Relaxed structures: Fm-3m CaF2(110) on P42/mnm ZnF2(110)

3 cells of CaF2(110) on 3 of ZnF2(110), with [1-1-2] along [1-10]; the film is strained by +0.0% and −0.4% in the plane and +0.2% along its normal. The learned potential PET-MAD placed the film on the substrate, for up to three pairs of terminations. DFT then relaxed up to 6 Å on each side of the interface, with the rest of the substrate held and the rest of the film rigid, and the same atoms of each slab alone.

The interface (30 Ca, 132 F and 36 Zn atoms), relaxed in r2SCAN+rVV10:
198
Lattice="0 6.6227 0 -9.3961 0 0 0 0 51.84" pbc="T T F"
F -9.395 6.622 6.784
F -6.263 6.622 6.784
F -3.131 6.622 6.784
Zn -7.828 0.003 7.921
Zn -4.696 0.003 7.921
Zn -1.564 0.003 7.921
F -7.826 2.089 7.94
F -4.694 2.089 7.94
F -1.562 2.089 7.94
F -7.828 4.542 7.952
F -4.696 4.542 7.952
F -1.564 4.542 7.952
Zn -9.392 3.315 8.155
Zn -6.26 3.315 8.155
Zn -3.128 3.315 8.155
F -6.264 0.009 9.356
F -3.132 0.009 9.356
F 0 0.009 9.356
F -6.263 3.308 10.12
F -3.131 3.308 10.12
F 0.001 3.308 10.12
Zn -9.395 -0.001 11.352
Zn -6.263 -0.001 11.352
Zn -3.131 -0.001 11.352
F -7.828 1.308 11.4
F -4.696 1.308 11.4
F -1.564 1.308 11.4
Zn -7.829 3.31 11.433
Zn -4.697 3.31 11.433
Zn -1.565 3.31 11.433
F -7.828 5.313 11.397
F -4.696 5.313 11.397
F -1.564 5.313 11.397
F -6.264 3.311 12.699
F -3.132 3.311 12.699
F 0 3.311 12.699
F -6.264 0 13.399
F -3.132 0 13.399
F 0 0 13.399
Zn -7.83 0 14.705
Zn -4.698 0 14.705
Zn -1.566 0 14.705
F -7.83 2.005 14.705
F -4.698 2.005 14.705
F -1.566 2.005 14.705
Zn -6.264 3.311 14.705
Zn -3.132 3.311 14.705
Zn 0 3.311 14.705
F -7.83 4.617 14.705
F -4.698 4.617 14.705
F -1.566 4.617 14.705
F -6.264 0 16.011
F -3.132 0 16.011
F 0 0 16.011
F -6.264 3.311 16.71
F -3.132 3.311 16.71
F 0 3.311 16.71
Zn -6.264 0 18.016
Zn -3.132 0 18.016
Zn 0 0 18.016
F -7.83 1.306 18.016
F -4.698 1.306 18.016
F -1.566 1.306 18.016
Zn -7.83 3.311 18.016
Zn -4.698 3.311 18.016
Zn -1.566 3.311 18.016
F -7.83 5.317 18.016
F -4.698 5.317 18.016
F -1.566 5.317 18.016
F -6.264 3.311 19.322
F -3.132 3.311 19.322
F 0 3.311 19.322
F -6.264 0 20.021
F -3.132 0 20.021
F 0 0 20.021
Zn -7.854 0.003 21.316
F -7.861 2.013 21.337
F -4.661 2.003 21.292
F -1.578 2 21.305
Zn -6.253 3.299 21.279
Zn -0.026 3.325 21.325
F -4.678 4.621 21.324
F -1.587 4.636 21.301
Zn -4.661 6.621 21.304
Zn -1.584 0.009 21.368
Zn -3.124 3.315 21.373
F -7.836 4.617 21.356
F -6.232 0.059 22.537
F -3.135 0.015 22.73
F -0.037 6.605 22.667
F -6.184 3.242 23.231
F -0.132 3.327 23.319
F -3.094 3.311 23.395
Zn -7.851 3.311 24.402
F -7.742 5.338 24.448
Zn -6.271 0.041 24.492
F -7.769 1.303 24.46
Zn -4.705 3.365 24.627
F -4.766 5.375 24.592
Zn -9.339 6.62 24.686
F -1.578 1.239 24.787
Zn -3.156 6.581 24.784
F -4.796 1.298 24.935
Zn -1.544 3.253 24.896
F -1.556 5.295 24.978
F -6.373 3.428 25.735
F -9.191 3.251 25.888
F -3.24 3.231 25.977
F -8.923 6.567 26.565
F -3.394 6.495 26.764
Ca -4.274 1.89 27.7
Ca -7.487 3.658 27.717
F -6.612 1.554 27.767
Ca -1.319 6.231 27.765
F -1.993 1.751 27.904
F -5.193 3.923 27.941
F -0.146 4.394 28.262
F -0.316 0.545 29.598
F -4.965 0.564 29.562
Ca -1.187 2.89 29.622
F -6.847 5.059 29.573
F -2.232 5.19 29.571
Ca -7.406 0.616 29.672
F -8.211 2.723 29.708
F -3.547 2.856 29.737
Ca -4.464 4.977 29.73
F -1.953 1.712 31.544
F -0.465 3.961 31.541
Ca -1.218 6.15 31.536
F -6.639 1.68 31.556
Ca -4.313 1.699 31.572
Ca -7.518 3.926 31.569
F -5.199 3.921 31.584
F -8.254 6.136 31.596
F -3.584 6.125 31.621
Ca -7.482 0.61 33.486
F -5.134 0.614 33.485
F -0.435 0.607 33.486
F -8.266 2.822 33.485
F -3.567 2.814 33.486
Ca -1.218 2.817 33.486
F -6.699 5.022 33.486
Ca -4.351 5.025 33.486
F -2.002 5.029 33.485
F -6.699 1.71 35.408
Ca -4.351 1.714 35.408
F -2.002 1.718 35.408
Ca -7.482 3.921 35.408
F -5.134 3.925 35.408
F -0.435 3.918 35.408
F -8.266 6.133 35.408
F -3.567 6.126 35.408
Ca -1.218 6.129 35.408
Ca -7.482 0.61 37.33
F -5.134 0.614 37.33
F -0.435 0.607 37.331
F -8.266 2.822 37.33
F -3.567 2.814 37.331
Ca -1.218 2.817 37.33
F -6.699 5.022 37.331
Ca -4.351 5.025 37.33
F -2.002 5.029 37.33
F -6.699 1.71 39.253
Ca -4.351 1.714 39.253
F -2.002 1.718 39.253
Ca -7.482 3.921 39.253
F -5.134 3.925 39.253
F -0.435 3.918 39.253
F -8.266 6.133 39.253
F -3.567 6.126 39.253
Ca -1.218 6.129 39.253
Ca -7.482 0.61 41.152
F -5.131 0.614 41.186
F -0.435 0.607 41.187
F -8.263 2.822 41.186
F -3.567 2.814 41.187
Ca -1.218 2.817 41.152
F -6.699 5.022 41.187
Ca -4.35 5.025 41.152
F -1.999 5.029 41.186
F -6.693 1.716 43.073
F -2.005 1.708 43.075
F -5.137 3.916 43.075
F -0.429 3.924 43.073
F -8.269 6.123 43.075
F -3.561 6.131 43.073
Ca -4.349 1.711 43.177
Ca -7.482 3.919 43.177
Ca -1.218 6.126 43.177
Ca -7.481 0.607 44.854
Ca -1.217 2.815 44.854
Ca -4.349 5.022 44.854
F -5.173 0.555 45.032
F -0.392 0.661 45.04
F -8.305 2.763 45.032
F -3.524 2.869 45.04
F -2.041 4.97 45.032
F -6.656 5.076 45.04

The strained slab of Fm-3m CaF2(110) alone (30 Ca and 60 F atoms), relaxed in r2SCAN+rVV10:
90
Lattice="0 6.6227 0 -9.3961 0 0 0 0 30.72" pbc="T T F"
F -2.041 1.666 6.713
F -6.663 1.765 6.712
F -5.173 3.874 6.713
F -0.399 3.972 6.712
F -8.305 6.081 6.713
F -3.531 6.18 6.712
Ca -4.352 1.715 6.877
Ca -7.484 3.923 6.877
Ca -1.22 6.13 6.877
Ca -7.484 0.612 8.564
Ca -1.22 2.819 8.564
Ca -4.352 5.027 8.564
F -5.139 0.608 8.662
F -0.433 0.616 8.662
F -8.271 2.816 8.662
F -3.565 2.823 8.662
F -6.697 5.031 8.662
F -2.007 5.024 8.662
F -6.702 1.713 10.55
Ca -4.353 1.716 10.583
F -2.003 1.719 10.55
Ca -7.485 3.924 10.583
F -5.135 3.926 10.55
F -0.438 3.921 10.55
F -8.267 6.134 10.55
F -3.57 6.128 10.55
Ca -1.221 6.131 10.583
Ca -7.485 0.612 12.476
F -5.137 0.616 12.476
F -0.438 0.609 12.476
F -8.269 2.824 12.476
F -3.57 2.817 12.476
Ca -1.221 2.82 12.476
F -6.702 5.024 12.476
Ca -4.353 5.027 12.476
F -2.005 5.032 12.476
F -6.702 1.713 14.399
Ca -4.353 1.716 14.399
F -2.005 1.72 14.399
Ca -7.485 3.924 14.399
F -5.137 3.928 14.399
F -0.438 3.92 14.399
F -8.269 6.135 14.399
F -3.57 6.128 14.399
Ca -1.221 6.131 14.399
Ca -7.485 0.612 16.321
F -5.137 0.616 16.321
F -0.438 0.609 16.321
F -8.269 2.824 16.321
F -3.57 2.817 16.321
Ca -1.221 2.82 16.321
F -6.702 5.024 16.321
Ca -4.353 5.027 16.321
F -2.005 5.032 16.321
F -6.702 1.713 18.244
Ca -4.353 1.716 18.244
F -2.005 1.72 18.243
Ca -7.485 3.924 18.244
F -5.137 3.928 18.243
F -0.438 3.92 18.244
F -8.269 6.135 18.243
F -3.57 6.128 18.244
Ca -1.221 6.131 18.244
Ca -7.485 0.612 20.143
Ca -1.221 2.82 20.143
Ca -4.353 5.027 20.143
F -5.134 0.617 20.177
F -0.438 0.609 20.177
F -8.265 2.824 20.177
F -3.57 2.817 20.177
F -6.702 5.024 20.177
F -2.002 5.032 20.177
F -6.696 1.719 22.063
F -2.007 1.71 22.065
F -5.139 3.918 22.065
F -0.432 3.926 22.063
F -8.271 6.125 22.065
F -3.564 6.134 22.063
Ca -4.352 1.714 22.168
Ca -7.484 3.921 22.168
Ca -1.22 6.129 22.168
Ca -7.483 0.61 23.844
Ca -1.219 2.817 23.844
Ca -4.351 5.025 23.844
F -5.175 0.557 24.023
F -0.395 0.664 24.031
F -8.307 2.765 24.023
F -3.527 2.871 24.031
F -2.043 4.973 24.023
F -6.659 5.079 24.031
